Relaxed structures from a DFT study of C on Si's site next to O on C's site in SiC (P63mc); 4H polytype, on the Si site with 4 C at 1.88 to 1.89 Å and the C site with 4 Si at 1.88 to 1.90 Å

They can include metastable forms, forms that only their symmetry keeps from distorting, and reference structures, such as a clean host or a free molecule. Many lattices were held, and may come from another functional. Learned potentials proposed many of the starting structures, and made any amorphous part.

A supercell with the defect (80 C, 1 O and 79 Si atoms, charge +2), relaxed in r2SCAN:
160
Lattice="-6.1558 10.6622 0 7.6948 -2.6655 -10.0772 -12.3116 -5.3311 0" pbc="T T T"
Si -3.068 -5.328 -10.072
Si -4.609 -2.659 -10.076
Si -1.533 -2.664 -10.07
Si -6.154 0.001 -10.073
Si -3.075 0.004 -10.071
Si 0.002 0 -10.073
Si -7.708 2.653 -10.068
Si -0.032 -5.377 -10.041
Si 1.571 -2.714 -10.043
Si -4.672 2.657 -10.042
Si -1.564 2.716 -10.043
C -3.489 5.092 -9.904
C -3.143 5.293 -8.43
C -6.157 -5.333 -8.19
C -3.084 -5.33 -8.183
C -7.695 -2.669 -8.188
C -4.619 -2.667 -8.184
C -1.544 -2.667 -8.183
C 1.525 -2.666 -8.183
C 4.617 -2.702 -8.24
C -9.24 -0.002 -8.191
C -6.162 -0.007 -8.183
C -3.084 -0.004 -8.183
C -0.003 -0.002 -8.189
C 3.076 -0.007 -8.196
C -4.637 2.647 -8.172
C -10.772 2.668 -8.193
C -7.702 2.661 -8.177
C -1.546 2.653 -8.184
C 1.533 2.665 -8.197
C -6.18 5.322 -8.171
C -0.035 5.35 -8.242
Si -4.62 -6.217 -7.552
Si -7.7 -0.896 -7.551
Si -1.542 -0.89 -7.555
Si 1.535 -0.885 -7.559
Si 4.615 -0.891 -7.57
Si -9.24 1.773 -7.551
Si 0.001 1.772 -7.558
Si 3.08 1.777 -7.559
Si -4.675 4.408 -7.557
Si -1.571 4.429 -7.632
Si 1.531 4.44 -7.574
Si -3.105 7.087 -7.631
Si 0.005 7.112 -7.568
Si -6.156 -3.553 -7.549
Si -3.084 -3.554 -7.55
Si -0.017 -3.555 -7.549
Si -4.623 -0.894 -7.55
Si -6.177 1.756 -7.534
Si -3.087 1.762 -7.549
Si -7.723 4.434 -7.535
C -7.692 -6.226 -5.674
C -9.229 -3.554 -5.662
C -10.785 -0.885 -5.681
C -7.699 -0.893 -5.653
C -1.537 -0.886 -5.66
C 1.541 -0.89 -5.67
C -12.312 1.779 -5.682
C -9.239 1.775 -5.66
C -3.081 1.775 -5.66
C 0 1.78 -5.669
C -10.775 4.445 -5.655
C -4.618 4.443 -5.676
C -1.561 4.455 -5.723
C -6.159 7.107 -5.66
C -3.077 7.086 -5.722
C -3.076 -3.552 -5.649
C -6.147 -3.55 -5.643
C -4.617 -0.887 -5.649
C -6.164 1.766 -5.639
C -7.709 4.442 -5.639
Si -1.539 2.675 -5.063
Si -3.079 5.331 -5.055
Si -0.01 5.334 -5.063
Si -4.61 7.992 -5.063
Si -1.54 7.988 -5.062
Si -6.152 -5.33 -5.031
Si -7.69 -2.666 -5.026
Si -4.604 -2.658 -5.03
Si -1.535 -2.662 -5.045
Si -9.24 -0.001 -5.041
Si -6.161 -0.016 -5.016
Si -3.074 0.001 -5.045
Si 0.006 0.004 -5.047
Si 3.08 -0.002 -5.046
Si -10.774 2.666 -5.039
Si -7.705 2.66 -5.023
Si -4.62 2.658 -5.037
Si 1.541 2.669 -5.046
Si -9.249 5.338 -5.017
Si -6.164 5.332 -5.038
C -9.229 -5.333 -3.155
C -10.76 -2.66 -3.154
C -12.313 0.003 -3.169
C -9.233 -0.002 -3.15
C 0.013 0.007 -3.158
C -13.847 2.667 -3.166
C -10.774 2.668 -3.151
C -1.53 2.681 -3.169
C -3.076 5.332 -3.165
C -4.601 7.992 -3.169
C -7.674 -2.669 -3.123
C -4.569 -2.639 -3.104
C -6.152 -0.03 -3.105
C -3.062 0.011 -3.138
C -7.701 2.661 -3.134
C -4.616 2.663 -3.148
C -12.305 5.347 -3.127
C -9.256 5.349 -3.105
C -6.158 5.33 -3.149
C -7.677 8.004 -3.137
Si -3.023 -1.745 -2.572
Si -10.759 -4.435 -2.526
Si -7.702 -4.45 -2.514
Si -12.3 -1.767 -2.53
Si -9.222 -1.775 -2.52
Si -6.121 -1.819 -2.473
Si -13.846 0.89 -2.529
Si -10.772 0.889 -2.526
Si -7.695 0.878 -2.509
Si -4.617 0.886 -2.523
Si -1.511 0.912 -2.538
Si -15.38 3.552 -2.528
Si -12.307 3.558 -2.525
Si -9.242 3.558 -2.508
Si -6.159 3.55 -2.521
Si -3.072 3.557 -2.528
Si -7.697 6.219 -2.523
Si -4.612 6.219 -2.528
Si -10.792 6.268 -2.473
Si -6.121 8.895 -2.537
O -2.794 -1.612 -0.753
C -10.76 -4.434 -0.628
C -12.293 -1.767 -0.63
C -9.205 -1.774 -0.622
C -4.592 0.84 -0.63
C -13.843 0.893 -0.63
C -10.762 0.894 -0.626
C -7.667 0.855 -0.615
C -1.509 0.909 -0.638
C -15.382 3.551 -0.628
C -12.298 3.571 -0.625
C -9.248 3.592 -0.615
C -6.157 3.551 -0.627
C -3.071 3.551 -0.631
C -13.868 6.206 -0.614
C -4.618 6.219 -0.63
C -7.724 6.264 -0.63
C -6.124 8.901 -0.638
C -5.993 -1.942 -0.505
C -10.834 6.439 -0.505
Si -12.286 -5.314 0
Si -13.833 -2.643 -0.001
Si -15.386 0.001 -0.001
Si -3.023 0.063 -0.021
Si -16.907 2.66 -0.001
Si -4.609 2.663 -0.001
Si -6.155 5.334 -0.001
Si -7.614 8.013 -0.022
